Relaxed structures from a DFT study of Zr on N's site in free-standing monolayer ZrNCl (β)

They can include metastable forms and reference structures, such as a clean host or a free molecule. Learned potentials proposed many of the starting structures, and made any amorphous part.

A slab (Cl54N53Zr55, charge -2, net moment 1 μB), relaxed in HSE06:
162
Lattice="16.2183 9.3637 0 -16.2183 9.3637 0 0 0 22" pbc="T T F"
Cl -0.089 2.131 7.713
Cl 3.676 2.124 7.711
Cl -5.363 5.171 7.745
Cl -3.597 8.315 7.737
Cl 7.196 8.309 7.741
Cl -5.426 11.444 7.74
Cl 9.033 11.428 7.74
Cl -1.806 11.476 7.74
Cl 1.794 11.501 7.745
Cl 5.4 11.458 7.737
Cl 1.8 17.587 7.713
Cl -9.005 5.219 7.756
Cl -1.751 5.165 7.815
Cl 5.347 5.163 7.821
Cl 8.966 5.179 7.752
Cl -7.229 8.308 7.76
Cl 0.016 8.323 7.757
Cl 3.578 8.316 7.761
Cl 10.826 8.306 7.755
Cl -9.075 11.416 7.821
Cl 12.668 11.41 7.808
Cl -3.614 14.59 7.755
Cl -0.005 14.633 7.808
Cl 3.596 14.631 7.815
Cl 1.801 5.039 7.907
Cl -10.956 8.407 7.906
Cl 14.546 8.4 7.888
Zr 1.814 1.049 9.101
Zr -7.181 4.146 9.565
Zr -3.58 4.149 9.596
Zr 7.164 4.138 9.606
Zr -9.009 7.28 9.634
Zr -5.386 7.265 9.568
Zr -1.802 7.301 9.581
Zr 1.798 7.289 9.634
Zr 5.395 7.293 9.587
Zr 8.975 7.262 9.571
Zr 12.579 7.265 9.612
Zr -7.207 10.393 9.587
Zr -3.61 10.407 9.559
Zr -0.002 10.438 9.565
Zr 3.597 10.434 9.569
Zr 7.205 10.401 9.559
Zr 10.814 10.381 9.581
Zr -5.444 13.508 9.571
Zr -1.823 13.542 9.581
Zr 5.42 13.519 9.581
Zr 1.801 13.556 9.597
Zr -1.786 1.045 9.711
Zr 0.053 4.179 9.744
Zr -12.573 7.323 9.743
Zr 0.011 16.661 9.711
Zr 3.546 4.167 9.754
Zr -10.838 10.354 9.753
N -7.16 6.21 10.002
N -3.583 6.221 10.016
N 7.182 6.224 10.022
N 10.759 6.214 10.01
N -0.027 6.298 10.028
N 3.618 6.292 10.034
N -5.392 9.344 9.999
N 8.999 9.346 9.999
N 12.6 9.328 10.038
N -8.962 9.354 10.033
N -1.8 9.398 9.997
N 1.796 9.425 10.002
N 5.394 9.389 10
N -7.239 12.475 10.021
N -3.627 12.488 9.999
N -0.013 12.525 10.014
N 3.595 12.517 10.016
N 7.237 12.473 9.997
N 10.838 12.457 10.014
N -1.842 15.615 10.038
N 5.439 15.558 10.027
N -1.781 3.108 10.084
N 5.37 3.102 10.095
N 1.799 15.634 10.084
N 0.19 0.112 10.306
N -12.913 9.513 10.35
N 1.78 2.792 10.351
N -3.627 4.172 11.749
N -5.366 7.281 11.721
N -1.817 7.331 11.734
N 5.409 7.325 11.739
N 8.97 7.276 11.724
N -7.172 10.389 11.739
N -3.61 10.411 11.712
N 3.621 10.444 11.721
N 7.209 10.399 11.712
N 10.774 10.383 11.731
N -0.027 10.451 11.718
N -5.434 13.497 11.724
N -1.841 13.506 11.731
N 1.798 13.504 11.749
N 5.438 13.492 11.733
N 9.035 13.482 11.718
N 7.229 4.176 11.757
N -0.167 4.287 11.843
N -8.872 7.199 11.762
N 12.501 7.22 11.764
N 1.796 7.448 11.763
N 14.231 10.432 11.81
N 3.628 16.441 11.842
N -0.071 16.475 11.811
Zr 1.779 1.029 11.882
N 3.738 4.281 11.851
N -10.644 10.463 11.851
Zr -1.861 3.146 12.23
Zr 5.457 3.152 12.238
Zr -10.711 6.22 12.188
Zr -7.128 6.193 12.17
Zr 10.737 6.201 12.18
Zr -3.581 6.256 12.177
Zr 0.029 6.345 12.188
Zr 3.561 6.339 12.191
Zr 7.177 6.253 12.182
Zr -8.95 9.282 12.191
Zr 8.98 9.349 12.163
Zr 12.525 9.298 12.21
Zr -5.388 9.354 12.162
Zr -1.811 9.393 12.16
Zr 5.405 9.388 12.162
Zr 1.797 9.461 12.171
Zr -7.216 12.456 12.182
Zr -3.634 12.47 12.163
Zr -0.024 12.502 12.174
Zr 3.625 12.501 12.177
Zr 7.227 12.466 12.16
Zr 10.812 12.459 12.174
Zr 1.792 15.546 12.23
Zr -1.906 15.565 12.211
Zr 1.787 3.721 12.355
Zr -12.104 9.054 12.355
Zr 15.705 9.069 12.379
Cl 3.435 1.984 13.847
Cl 0.116 2.002 13.858
Cl -14.428 8.466 13.858
Cl -5.396 5.188 14.006
Cl 9.002 5.199 14.009
Cl -7.127 8.305 14.004
Cl -3.603 8.349 13.994
Cl 7.203 8.343 13.996
Cl 10.724 8.306 14.012
Cl -0.037 8.411 14.001
Cl 3.627 8.407 14.004
Cl -5.394 11.433 13.996
Cl -1.827 11.45 13.991
Cl 5.427 11.437 13.994
Cl 9 11.424 13.991
Cl 1.794 11.465 14.006
Cl -3.665 14.501 14.012
Cl 7.263 14.494 14.001
Cl -1.866 5.252 14.062
Cl 5.453 5.254 14.067
Cl -8.943 11.461 14.066
Cl 12.548 11.451 14.057
Cl -0.029 14.508 14.057
Cl 3.613 14.489 14.062
Cl 1.786 5.488 14.246
Cl -10.574 8.169 14.245
Cl 14.177 8.187 14.289

A slab (Cl54N53Zr55, charge +2, net moment 1 μB), relaxed in rev-vdW-DF2:
162
Lattice="16.242 9.3773 0 -16.242 9.3773 0 0 0 22" pbc="T T F"
Cl -0.318 1.995 7.517
Cl -12.316 11.372 7.517
Cl 1.805 5.446 7.737
Cl 1.805 17.421 7.658
Cl -5.421 5.205 7.943
Cl -1.818 5.203 7.878
Cl 5.428 5.203 7.877
Cl -3.612 8.334 7.938
Cl -0.015 8.341 7.933
Cl 3.624 8.34 7.933
Cl 7.221 8.333 7.938
Cl -7.212 14.582 7.943
Cl -9.058 5.239 7.965
Cl -7.259 8.339 7.955
Cl 10.868 8.339 7.955
Cl -10.933 8.369 8.004
Cl -9.021 11.443 7.957
Cl 12.63 11.443 7.957
Cl -5.418 11.466 7.952
Cl -1.798 11.477 7.954
Cl 1.805 11.48 7.95
Cl 5.407 11.477 7.954
Cl 9.027 11.466 7.952
Cl -3.575 14.616 7.965
Cl 0.008 14.628 7.989
Cl 3.601 14.628 7.989
Cl -1.699 17.747 8.004
Zr -14.438 10.391 8.61
N 1.805 3.075 9.317
Zr 0.024 4.153 9.53
Zr 3.585 4.153 9.528
Zr -7.219 4.167 9.742
Zr -3.598 4.153 9.718
Zr -5.418 7.291 9.728
Zr -1.8 7.28 9.71
Zr 1.805 7.284 9.67
Zr 5.409 7.28 9.71
Zr 9.027 7.291 9.728
Zr -7.239 10.415 9.738
Zr -3.611 10.421 9.734
Zr -0.001 10.425 9.727
Zr 3.61 10.425 9.727
Zr 7.22 10.421 9.734
Zr 10.848 10.415 9.738
Zr -9.035 13.531 9.718
Zr -5.414 13.544 9.742
Zr -1.792 13.57 9.75
Zr 1.805 13.572 9.748
Zr -1.729 1.055 9.754
Zr -9.041 7.302 9.759
Zr 12.65 7.302 9.759
Zr -12.672 7.394 9.8
Zr -10.905 10.432 9.754
Zr 5.401 13.57 9.75
Zr 0.039 16.771 9.8
N -1.744 3.12 10.145
N 5.353 3.12 10.146
N 0.024 6.157 10.15
N 3.585 6.156 10.15
N 0.335 0.313 10.235
N -5.397 3.126 10.195
N -3.596 6.242 10.168
N 7.205 6.242 10.168
N -10.885 6.302 10.22
N -7.228 6.255 10.199
N 10.837 6.255 10.199
N -9.08 9.391 10.208
N -5.422 9.375 10.189
N -1.802 9.357 10.183
N 1.805 9.355 10.172
N 5.411 9.357 10.183
N 9.031 9.375 10.188
N 12.689 9.391 10.207
N -12.967 9.69 10.236
N -7.237 12.503 10.195
N -3.602 12.511 10.199
N 0.009 12.516 10.201
N 3.6 12.516 10.201
N 7.211 12.511 10.199
N -1.748 15.679 10.22
N 1.805 15.695 10.223
Zr 1.804 1.95 11.077
N -1.761 1.024 11.922
N 0.328 3.856 11.869
N 3.281 3.856 11.87
N -3.536 4.139 11.878
N 7.145 4.139 11.878
N -7.2 4.158 11.908
N -1.74 7.241 11.868
N 1.805 7.244 11.857
N 5.35 7.241 11.868
N -9.019 7.291 11.921
N -5.389 7.276 11.893
N 8.998 7.276 11.893
N 12.629 7.291 11.92
N -12.633 7.374 11.929
N -10.871 10.402 11.923
N -7.229 10.407 11.903
N -3.599 10.409 11.899
N 0.007 10.42 11.889
N 3.602 10.42 11.889
N 7.208 10.409 11.899
N 10.838 10.407 11.902
N -5.432 13.535 11.908
N -1.804 13.564 11.913
N 1.805 13.592 11.912
N 5.413 13.564 11.913
N 0 16.751 11.928
Zr -1.711 3.095 12.308
Zr 5.321 3.095 12.309
Zr -3.579 6.229 12.327
Zr 0.042 6.163 12.267
Zr 3.568 6.164 12.267
Zr 7.188 6.229 12.327
Zr -1.787 9.357 12.342
Zr 1.805 9.362 12.336
Zr 5.397 9.357 12.342
Zr -5.384 3.118 12.354
Zr -7.2 6.241 12.363
Zr 10.81 6.241 12.363
Zr -10.82 6.26 12.38
Zr -9.018 9.373 12.372
Zr -5.405 9.367 12.353
Zr 9.014 9.367 12.353
Zr 12.627 9.373 12.372
Zr -7.249 12.495 12.354
Zr -3.615 12.498 12.362
Zr 0.002 12.51 12.362
Zr 3.608 12.51 12.363
Zr 7.224 12.498 12.362
Zr -1.813 15.637 12.38
Zr 1.805 15.66 12.387
Zr -12.585 9.364 12.523
Zr 16.194 9.364 12.523
Zr 1.806 3.277 13.424
Cl -3.569 2.087 14.132
Cl -1.663 5.129 14.082
Cl 5.272 5.129 14.082
Cl -5.354 5.191 14.136
Cl 8.963 5.191 14.136
Cl -3.561 8.293 14.126
Cl 0.009 8.307 14.098
Cl 3.601 8.307 14.098
Cl 7.17 8.293 14.126
Cl -5.423 11.447 14.143
Cl 9.032 11.447 14.143
Cl -9.063 11.465 14.132
Cl -1.794 11.453 14.14
Cl 1.805 11.462 14.137
Cl 5.403 11.453 14.14
Cl -9.011 5.202 14.156
Cl -10.784 8.315 14.23
Cl -7.197 8.326 14.15
Cl 10.806 8.326 14.15
Cl 14.393 8.315 14.23
Cl -14.438 8.383 14.222
Cl -3.622 14.579 14.156
Cl 0.006 14.628 14.158
Cl 3.603 14.627 14.158
Cl 1.804 5.561 14.423
Cl -0.134 1.972 14.482
Cl -12.499 11.349 14.483

A slab (Cl54N53Zr55, charge +1), relaxed in rev-vdW-DF2:
162
Lattice="16.242 9.3773 0 -16.242 9.3773 0 0 0 22" pbc="T T F"
Cl -0.336 1.967 7.508
Cl -12.3 11.343 7.509
Cl 1.805 5.502 7.704
Cl 1.804 17.432 7.677
Cl -5.431 5.206 7.938
Cl -1.832 5.203 7.872
Cl 5.44 5.203 7.872
Cl -3.611 8.34 7.934
Cl 7.219 8.34 7.934
Cl -0.022 8.372 7.922
Cl 3.631 8.372 7.922
Cl -8.998 11.436 7.944
Cl 12.606 11.436 7.944
Cl -7.203 14.584 7.938
Cl -9.06 5.24 7.968
Cl -7.25 8.336 7.953
Cl 10.858 8.336 7.953
Cl -10.919 8.356 8.006
Cl -5.407 11.468 7.951
Cl -1.796 11.487 7.957
Cl 1.804 11.496 7.952
Cl 5.405 11.487 7.957
Cl 9.015 11.468 7.951
Cl -3.574 14.617 7.967
Cl 0.007 14.629 7.995
Cl 3.602 14.629 7.995
Cl -1.715 17.734 8.006
Zr 1.801 1.051 8.611
N 1.803 3.136 9.247
Zr 0.023 4.146 9.539
Zr 3.584 4.145 9.538
Zr -3.604 4.152 9.714
Zr -5.414 7.291 9.733
Zr -1.791 7.279 9.708
Zr 1.804 7.292 9.654
Zr 5.399 7.279 9.708
Zr 9.022 7.291 9.732
Zr -7.233 10.414 9.741
Zr -3.604 10.423 9.742
Zr 0.001 10.432 9.734
Zr 3.607 10.432 9.734
Zr 7.212 10.423 9.741
Zr 10.841 10.414 9.741
Zr -9.03 13.529 9.714
Zr -5.41 13.545 9.748
Zr 9.018 13.545 9.749
Zr -1.734 1.051 9.753
Zr -9.041 7.303 9.768
Zr 12.649 7.303 9.768
Zr -12.676 7.414 9.823
Zr -10.901 10.428 9.753
Zr -1.787 13.579 9.763
Zr 1.804 13.584 9.76
Zr 5.396 13.579 9.763
Zr 0.042 16.79 9.822
N -1.774 3.104 10.131
N 0.031 6.177 10.125
N 3.577 6.175 10.125
N -10.861 12.481 10.131
N 0.321 0.303 10.246
N -5.406 3.125 10.194
N -3.595 6.244 10.163
N 7.203 6.243 10.163
N -10.883 6.307 10.231
N -7.226 6.255 10.202
N 10.834 6.255 10.202
N -9.067 9.39 10.208
N -5.415 9.376 10.19
N -1.799 9.359 10.186
N 1.804 9.369 10.172
N 5.407 9.359 10.186
N 9.023 9.376 10.189
N 12.675 9.39 10.208
N -12.954 9.678 10.249
N -7.228 12.502 10.193
N -3.597 12.515 10.205
N 0.011 12.522 10.21
N 3.597 12.522 10.21
N 7.205 12.515 10.205
N -1.75 15.685 10.23
N 1.804 15.705 10.231
Zr 1.806 1.96 11.052
N 0.302 3.87 11.82
N 3.304 3.869 11.82
N 1.805 7.245 11.846
N -3.546 4.142 11.874
N 7.154 4.142 11.874
N -7.205 4.159 11.915
N -1.735 7.236 11.865
N 5.344 7.236 11.865
N -9.015 7.293 11.93
N -5.386 7.278 11.897
N 8.994 7.277 11.896
N 12.623 7.293 11.929
N -12.633 7.377 11.946
N -10.853 10.403 11.922
N -7.219 10.409 11.906
N -3.593 10.41 11.906
N 0.008 10.423 11.897
N 3.601 10.423 11.897
N 7.201 10.41 11.906
N 10.828 10.408 11.906
N 14.462 10.403 11.921
N -5.429 13.536 11.914
N -1.801 13.569 11.925
N 1.804 13.599 11.924
N 5.41 13.568 11.926
N -0.001 16.756 11.945
Zr 0.055 6.135 12.248
Zr 3.553 6.135 12.248
Zr -1.709 3.1 12.291
Zr 5.317 3.1 12.291
Zr -3.57 6.228 12.321
Zr 7.179 6.227 12.321
Zr -1.779 9.349 12.343
Zr 5.388 9.349 12.343
Zr 1.804 9.353 12.335
Zr -5.386 3.12 12.353
Zr -7.198 6.243 12.366
Zr 10.807 6.243 12.365
Zr -10.825 6.271 12.389
Zr -9.012 9.376 12.375
Zr -5.398 9.367 12.354
Zr 9.007 9.367 12.354
Zr 12.621 9.376 12.374
Zr -7.248 12.497 12.352
Zr -3.61 12.5 12.367
Zr 0.004 12.514 12.37
Zr 3.605 12.514 12.37
Zr 7.218 12.5 12.367
Zr -1.809 15.649 12.388
Zr 1.804 15.676 12.395
Zr -12.584 9.403 12.517
Zr 16.193 9.404 12.515
Zr 1.806 3.152 13.374
Cl -3.585 2.091 14.135
Cl -1.671 5.129 14.073
Cl 5.279 5.129 14.072
Cl -5.355 5.193 14.141
Cl 8.963 5.193 14.141
Cl -3.557 8.292 14.132
Cl 0.013 8.304 14.102
Cl 3.595 8.304 14.102
Cl 7.165 8.291 14.132
Cl -9.048 11.469 14.135
Cl 1.804 11.463 14.148
Cl -9.008 5.204 14.168
Cl -10.773 8.324 14.237
Cl -7.188 8.328 14.159
Cl 10.796 8.328 14.159
Cl 14.382 8.325 14.236
Cl -14.438 8.403 14.222
Cl -5.418 11.448 14.152
Cl 9.026 11.448 14.152
Cl -1.793 11.452 14.151
Cl 5.401 11.452 14.151
Cl -3.626 14.582 14.167
Cl 0.005 14.629 14.175
Cl 3.604 14.628 14.175
Cl 1.804 5.497 14.369
Cl -0.173 1.977 14.491
Cl -12.46 11.353 14.492

A slab (Cl54N53Zr55, net moment 1 μB), relaxed in rev-vdW-DF2:
162
Lattice="16.242 9.3773 0 -16.242 9.3773 0 0 0 22" pbc="T T F"
Cl -0.331 1.959 7.497
Cl -12.302 11.336 7.497
Cl 1.805 5.506 7.696
Cl 1.805 17.431 7.673
Cl -5.43 5.206 7.936
Cl -1.829 5.202 7.871
Cl 5.438 5.202 7.871
Cl -3.611 8.34 7.929
Cl 7.22 8.34 7.929
Cl -0.023 8.375 7.92
Cl 3.632 8.376 7.92
Cl -8.999 11.436 7.94
Cl 12.609 11.436 7.94
Cl -5.407 11.469 7.949
Cl 1.805 11.497 7.948
Cl 9.016 11.469 7.948
Cl -7.203 14.584 7.936
Cl -9.059 5.24 7.963
Cl -7.251 8.336 7.95
Cl 10.86 8.336 7.951
Cl -10.92 8.356 8.005
Cl -1.797 11.487 7.955
Cl 5.406 11.487 7.955
Cl -3.573 14.617 7.963
Cl 0.007 14.627 7.993
Cl 3.603 14.627 7.992
Cl -1.713 17.733 8.005
Zr 1.804 1.049 8.617
N 1.805 3.133 9.245
Zr 0.028 4.149 9.549
Zr 3.581 4.149 9.549
Zr -3.601 4.149 9.721
Zr -5.411 7.292 9.74
Zr -1.793 7.282 9.716
Zr 1.805 7.293 9.66
Zr 5.402 7.283 9.716
Zr 9.02 7.292 9.74
Zr -7.236 10.416 9.748
Zr -3.604 10.421 9.75
Zr 0.004 10.434 9.742
Zr 3.605 10.434 9.742
Zr 7.214 10.421 9.75
Zr 10.845 10.417 9.748
Zr -9.032 13.527 9.721
Zr -1.731 1.048 9.76
Zr -9.04 7.301 9.776
Zr -12.676 7.413 9.831
Zr -10.901 10.426 9.76
Zr -5.408 13.547 9.757
Zr 9.017 13.547 9.757
Zr -1.791 13.581 9.772
Zr 1.805 13.583 9.768
Zr 5.4 13.581 9.771
Zr -3.592 16.678 9.776
Zr 0.043 16.791 9.831
N -1.764 3.105 10.129
N 5.374 3.106 10.13
N 0.026 6.184 10.124
N 3.584 6.184 10.125
N 0.321 0.306 10.245
N -5.408 3.129 10.193
N -3.596 6.237 10.162
N 7.204 6.237 10.162
N -10.886 6.311 10.231
N -7.22 6.258 10.202
N 10.83 6.258 10.202
N -9.068 9.385 10.208
N -5.421 9.379 10.189
N -1.794 9.364 10.186
N 1.804 9.364 10.173
N 5.404 9.365 10.186
N 9.03 9.378 10.189
N 12.676 9.385 10.208
N -12.953 9.682 10.245
N -7.225 12.505 10.193
N -3.597 12.509 10.206
N 0.006 12.526 10.21
N 3.604 12.526 10.21
N 7.206 12.509 10.206
N -1.746 15.687 10.231
N 1.804 15.7 10.231
Zr 1.805 1.96 11.053
N 0.304 3.87 11.821
N 3.306 3.871 11.821
N -1.773 1.025 11.928
N -3.544 4.146 11.88
N 7.152 4.146 11.88
N -7.197 4.158 11.921
N -1.732 7.234 11.871
N 5.342 7.234 11.871
N -9.014 7.299 11.936
N -5.39 7.275 11.903
N 1.804 7.25 11.852
N 9 7.276 11.903
N 12.623 7.299 11.936
N -10.859 10.402 11.928
N -7.216 10.406 11.912
N -3.593 10.415 11.913
N 0.004 10.42 11.904
N 3.606 10.421 11.904
N 7.202 10.415 11.913
N 10.826 10.406 11.912
N -5.435 13.534 11.921
N -1.797 13.565 11.933
N 1.804 13.606 11.93
N 5.407 13.564 11.933
N -12.626 7.377 11.953
N -0.006 16.753 11.953
Zr 0.057 6.138 12.246
Zr 3.552 6.138 12.246
Zr -1.707 3.102 12.288
Zr 5.316 3.101 12.288
Zr -3.57 6.23 12.319
Zr 7.18 6.23 12.319
Zr -1.782 9.348 12.342
Zr 5.392 9.348 12.342
Zr 1.805 9.357 12.335
Zr -5.382 3.118 12.351
Zr -7.2 6.243 12.364
Zr 10.81 6.243 12.364
Zr -10.822 6.27 12.387
Zr -9.014 9.379 12.372
Zr -5.397 9.366 12.352
Zr 9.006 9.367 12.352
Zr 12.624 9.379 12.372
Zr -7.251 12.495 12.351
Zr -3.61 12.503 12.366
Zr 0.007 12.513 12.369
Zr 3.602 12.513 12.369
Zr 7.22 12.503 12.366
Zr -1.81 15.647 12.387
Zr 1.805 15.679 12.394
Zr -0.043 0.027 12.516
Zr -12.59 9.405 12.516
Zr 1.805 3.148 13.368
Cl -3.582 2.092 14.145
Cl -1.667 5.128 14.08
Cl 5.276 5.128 14.079
Cl -5.352 5.193 14.149
Cl 8.962 5.193 14.15
Cl -3.557 8.291 14.144
Cl 0.013 8.306 14.112
Cl 3.596 8.306 14.112
Cl 7.166 8.291 14.144
Cl -9.05 11.47 14.145
Cl -9.007 5.206 14.179
Cl -10.776 8.327 14.243
Cl -7.188 8.329 14.168
Cl 10.797 8.329 14.168
Cl 14.385 8.327 14.243
Cl -14.437 8.403 14.237
Cl -5.419 11.448 14.161
Cl 9.028 11.448 14.161
Cl -1.793 11.453 14.16
Cl 1.805 11.465 14.16
Cl 5.403 11.453 14.16
Cl -3.626 14.583 14.179
Cl 0.005 14.63 14.184
Cl 3.604 14.63 14.184
Cl 1.805 5.493 14.378
Cl -0.167 1.976 14.502
Cl -12.464 11.354 14.503

A slab (Cl54N53Zr55, charge -1), relaxed in rev-vdW-DF2:
162
Lattice="16.242 9.3773 0 -16.242 9.3773 0 0 0 22" pbc="T T F"
Cl -0.083 2.14 7.711
Cl 3.693 2.14 7.711
Cl -3.601 8.322 7.744
Cl 7.211 8.322 7.744
Cl -5.438 11.45 7.748
Cl -1.802 11.488 7.746
Cl 5.413 11.488 7.746
Cl 9.049 11.45 7.748
Cl 1.804 17.593 7.71
Cl -3.547 2.05 7.814
Cl -9.017 5.229 7.759
Cl -5.374 5.181 7.759
Cl -1.747 5.166 7.826
Cl 5.356 5.166 7.827
Cl -7.234 8.318 7.76
Cl 0.021 8.325 7.768
Cl 3.589 8.325 7.768
Cl 10.844 8.318 7.76
Cl -9.085 11.427 7.814
Cl 1.805 11.512 7.75
Cl -7.258 14.558 7.759
Cl -3.614 14.606 7.759
Cl 0.003 14.649 7.807
Cl 3.607 14.649 7.808
Cl 1.805 5.041 7.902
Cl -10.958 8.41 7.883
Cl 14.567 8.41 7.883
Zr 1.806 1.058 9.08
Zr -3.577 4.149 9.602
Zr 7.187 4.149 9.602
Zr -8.991 7.272 9.61
Zr -5.384 7.275 9.571
Zr -1.802 7.306 9.583
Zr 1.805 7.294 9.639
Zr 5.412 7.305 9.583
Zr 8.994 7.275 9.571
Zr -7.225 10.395 9.581
Zr -3.609 10.416 9.557
Zr 0.004 10.444 9.568
Zr 3.606 10.444 9.568
Zr 7.219 10.416 9.557
Zr 10.835 10.394 9.581
Zr -5.444 13.524 9.568
Zr 9.054 13.524 9.568
Zr -1.82 13.556 9.577
Zr 1.805 13.558 9.592
Zr 5.43 13.556 9.577
Zr -3.641 16.649 9.609
Zr -1.783 1.044 9.706
Zr 0.073 4.177 9.749
Zr 3.536 4.177 9.749
Zr -12.638 7.31 9.697
Zr -10.849 10.421 9.706
Zr 0.006 16.687 9.697
N -7.172 6.222 10.019
N -3.588 6.226 10.03
N 7.199 6.226 10.03
N -10.798 6.261 10.045
N -0.023 6.294 10.045
N 3.633 6.294 10.045
N -9.017 9.341 10.048
N 12.628 9.342 10.047
N -5.405 9.362 10.009
N -1.795 9.406 10.007
N 1.805 9.424 10.015
N 5.405 9.406 10.007
N 9.016 9.362 10.009
N -7.245 12.478 10.027
N -3.627 12.502 10.006
N -0.005 12.538 10.024
N 3.615 12.538 10.023
N 7.237 12.502 10.006
N 10.855 12.478 10.027
N -5.46 15.599 10.019
N -1.834 15.638 10.045
N -1.768 3.109 10.096
N 5.378 3.11 10.097
N 1.805 15.651 10.085
N -16.031 9.484 10.296
N -12.844 9.484 10.296
N 1.803 2.748 10.368
N -5.38 7.283 11.743
N 8.99 7.283 11.743
N -3.613 10.422 11.73
N 7.224 10.421 11.729
N -0.021 10.46 11.739
N 3.631 10.459 11.739
N -5.439 13.514 11.74
N -1.837 13.521 11.746
N 5.447 13.521 11.746
N 9.049 13.514 11.74
N -3.621 4.172 11.773
N -8.933 7.227 11.781
N -1.814 7.335 11.758
N 5.425 7.335 11.758
N 1.806 7.437 11.785
N -10.651 10.425 11.825
N -7.182 10.398 11.751
N 10.793 10.398 11.751
N 14.26 10.426 11.825
N -9.01 13.55 11.773
N 1.805 13.534 11.765
N -0.059 16.509 11.82
N 3.67 16.508 11.821
N -3.699 16.604 11.78
N -0.136 4.283 11.869
N 3.745 4.281 11.87
Zr -14.435 10.362 11.891
Zr -7.151 6.212 12.204
Zr 10.761 6.212 12.204
Zr -3.584 6.26 12.208
Zr 7.195 6.26 12.208
Zr 0.017 6.357 12.22
Zr 3.593 6.357 12.22
Zr -8.924 9.314 12.241
Zr 12.535 9.314 12.24
Zr -5.385 9.361 12.189
Zr -1.809 9.405 12.188
Zr 5.419 9.405 12.188
Zr 8.995 9.361 12.189
Zr 1.805 9.467 12.196
Zr -7.224 12.479 12.203
Zr -3.636 12.485 12.188
Zr -0.016 12.515 12.201
Zr 3.626 12.514 12.201
Zr 7.246 12.484 12.188
Zr 10.835 12.479 12.203
Zr -1.902 15.57 12.24
Zr 1.805 15.582 12.243
Zr 5.512 15.569 12.24
Zr -1.85 3.142 12.251
Zr -10.782 12.519 12.251
Zr 1.804 3.693 12.393
Zr -12.137 9.089 12.401
Zr -0.494 18.467 12.4
Cl 0.157 1.979 13.866
Cl -14.437 8.45 13.896
Cl -12.789 11.356 13.866
Cl -5.403 5.196 14.027
Cl -7.134 8.31 14.037
Cl 10.745 8.31 14.037
Cl -3.605 8.355 14.019
Cl -0.028 8.422 14.028
Cl 3.638 8.422 14.028
Cl 7.216 8.355 14.019
Cl -5.408 11.443 14.015
Cl 9.019 11.442 14.015
Cl -1.826 11.467 14.014
Cl 1.805 11.491 14.028
Cl 5.437 11.467 14.014
Cl -3.668 14.517 14.035
Cl 7.278 14.517 14.035
Cl -7.229 14.573 14.027
Cl -1.85 5.25 14.081
Cl 5.46 5.25 14.08
Cl -8.973 11.454 14.074
Cl 12.584 11.455 14.074
Cl -0.017 14.541 14.068
Cl 3.628 14.541 14.068
Cl 1.805 5.495 14.25
Cl -10.594 8.185 14.29
Cl -2.038 17.562 14.288
